Relaxed crystal structures

OsBeSi (Pnma), relaxed in r2SCAN:
{"group": "Pnma", "cell": {"a": 5.682, "b": 3.068, "c": 8.069}, "sites": [["Si", "4c", 0.0877, 0.25, 0.1213], ["Be", "4c", 0.1173, 0.25, 0.536], ["Os", "4c", 0.2455, 0.25, 0.8293]]}

ReSiB (Pnma), relaxed in r2SCAN:
{"group": "Pnma", "cell": {"a": 5.613, "b": 3.033, "c": 7.936}, "sites": [["Si", "4c", 0.0869, 0.25, 0.1145], ["B", "4c", 0.0985, 0.25, 0.526], ["Re", "4c", 0.2585, 0.25, 0.8311]]}

WSiB (Pnma), relaxed in r2SCAN:
{"group": "Pnma", "cell": {"a": 5.706, "b": 2.983, "c": 8.37}, "sites": [["Si", "4c", 0.0994, 0.25, 0.1046], ["B", "4c", 0.09, 0.25, 0.5247], ["W", "4c", 0.2612, 0.25, 0.8273]]}

MnSiB (Pnma), relaxed in r2SCAN:
{"group": "Pnma", "cell": {"a": 5.286, "b": 2.876, "c": 7.488}, "sites": [["Si", "4c", 0.0858, 0.25, 0.1209], ["B", "4c", 0.1005, 0.25, 0.5264], ["Mn", "4c", 0.2619, 0.25, 0.8336]]}

TcSiB (Pnma), relaxed in r2SCAN:
{"group": "Pnma", "cell": {"a": 5.561, "b": 3.012, "c": 7.95}, "sites": [["Si", "4c", 0.0883, 0.25, 0.1144], ["B", "4c", 0.098, 0.25, 0.525], ["Tc", "4c", 0.2592, 0.25, 0.831]]}

OsBeSi (Pnma), relaxed in r2SCAN:
{"group": "Pnma", "cell": {"a": 5.617, "b": 3.101, "c": 8.197}, "sites": [["Be", "4c", 0.0424, 0.25, 0.1182], ["Si", "4c", 0.1623, 0.25, 0.5409], ["Os", "4c", 0.2698, 0.25, 0.8228]]}

TaOsSi (F-43m), relaxed in r2SCAN:
{"group": "F-43m", "cell": {"a": 5.931}, "sites": [["Ta", "4a", 0, 0, 0], ["Si", "4b", 0.5, 0.5, 0.5], ["Os", "4c", 0.25, 0.25, 0.25]]}
